Relaxed surfaces of CoSiTe (Pbca)

Miller indices refer to the conventional cell with roughly a = 6.0 Å, b = 6.0 Å, c = 10.9 Å. A slab's termination, or an adsorbate's site, needn't be the most stable one. Unless it was free, the lattice is the bulk crystal's, which may come from another functional.

A (001) slab (8 Co, 8 Si and 8 Te atoms), relaxed in RPBE:
24
Lattice="6.1176 0 0 0 6.1433 0 0 0 23.6839" pbc="T T F"
Te 2.405 2.987 7.044
Te 0.653 6.058 7.044
Co 3.082 0.727 7.956
Co 6.095 3.799 7.956
Si 5.164 1.672 8.308
Si 4.012 4.744 8.308
Si 2.042 1.402 9.796
Si 1.017 4.474 9.796
Co 0.026 2.396 10.261
Co 3.033 5.468 10.261
Te 5.418 0.03 11
Te 3.758 3.102 11
Te 2.359 0.03 12.684
Te 0.7 3.102 12.684
Co 3.085 2.396 13.423
Co 6.091 5.468 13.423
Si 5.101 1.402 13.888
Si 4.076 4.474 13.888
Si 2.105 1.672 15.376
Si 0.953 4.744 15.376
Co 0.023 0.727 15.728
Co 3.036 3.799 15.728
Te 5.464 2.987 16.64
Te 3.712 6.058 16.64

A (001) slab with H added as an adsorbate (8 Co, 1 H, 8 Si and 8 Te atoms, net moment 1 μB), relaxed in RPBE with the first 14 atoms held:
25
Lattice="6.1176 0 0 0 6.1433 0 0 0 23.6839" pbc="T T F"
Te 2.405 2.987 5.794
Te 0.653 6.058 5.794
Co 3.082 0.727 6.706
Co 6.095 3.799 6.706
Si 5.164 1.672 7.058
Si 4.012 4.744 7.058
Si 2.042 1.402 8.546
Si 1.017 4.474 8.546
Co 0.026 2.396 9.011
Co 3.033 5.468 9.011
Te 5.418 0.03 9.75
Te 3.758 3.102 9.75
Te 2.359 0.03 11.434
Te 0.7 3.102 11.434
Co 3.072 2.396 12.173
Co 6.091 5.465 12.177
Si 5.086 1.404 12.61
Si 4.08 4.456 12.629
Si 2.07 1.688 14.146
Si 0.911 4.776 14.163
Co 6.094 0.768 14.479
Co 3.016 3.827 14.551
Te 3.733 6.084 15.297
Te 5.438 3.025 15.401
H 2.427 2.667 15.472

A (001) slab with H added as an adsorbate (8 Co, 1 H, 8 Si and 8 Te atoms, net moment 0.9 μB), relaxed in RPBE with the first 14 atoms held:
25
Lattice="6.1176 0 0 0 6.1433 0 0 0 23.6839" pbc="T T F"
Te 2.405 2.987 5.794
Te 0.653 6.058 5.794
Co 3.082 0.727 6.706
Co 6.095 3.799 6.706
Si 5.164 1.672 7.058
Si 4.012 4.744 7.058
Si 2.042 1.402 8.546
Si 1.017 4.474 8.546
Co 0.026 2.396 9.011
Co 3.033 5.468 9.011
Te 5.418 0.03 9.75
Te 3.758 3.102 9.75
Te 2.359 0.03 11.434
Te 0.7 3.102 11.434
Co 3.105 2.379 12.193
Co 6.097 5.434 12.181
Si 5.153 1.344 12.57
Si 4.056 4.535 12.646
H 3.712 2.511 13.655
Si 1.988 1.693 14.209
Si 0.89 4.724 14.19
Co 6.063 0.732 14.494
Co 3.02 3.781 14.493
Te 3.69 6.061 15.351
Te 5.401 2.984 15.493

A (001) slab with H added as an adsorbate (8 Co, 1 H, 8 Si and 8 Te atoms, net moment 1 μB), relaxed in RPBE with the first 14 atoms held:
25
Lattice="6.1176 0 0 0 6.1433 0 0 0 23.6839" pbc="T T F"
Te 2.405 2.987 5.794
Te 0.653 6.058 5.794
Co 3.082 0.727 6.706
Co 6.095 3.799 6.706
Si 5.164 1.672 7.058
Si 4.012 4.744 7.058
Si 2.042 1.402 8.546
Si 1.017 4.474 8.546
Co 0.026 2.396 9.011
Co 3.033 5.468 9.011
Te 5.418 0.03 9.75
Te 3.758 3.102 9.75
Te 2.359 0.03 11.434
Te 0.7 3.102 11.434
Co 3.087 2.377 12.173
Co 6.08 5.461 12.197
Si 5.124 1.409 12.61
Si 4.075 4.419 12.588
Si 2.023 1.8 14.122
Si 0.922 4.782 14.191
Co 0.025 0.785 14.507
Co 3.028 3.831 14.497
Te 3.778 6.108 15.27
Te 5.408 3.023 15.444
H 3.425 0.058 16.938
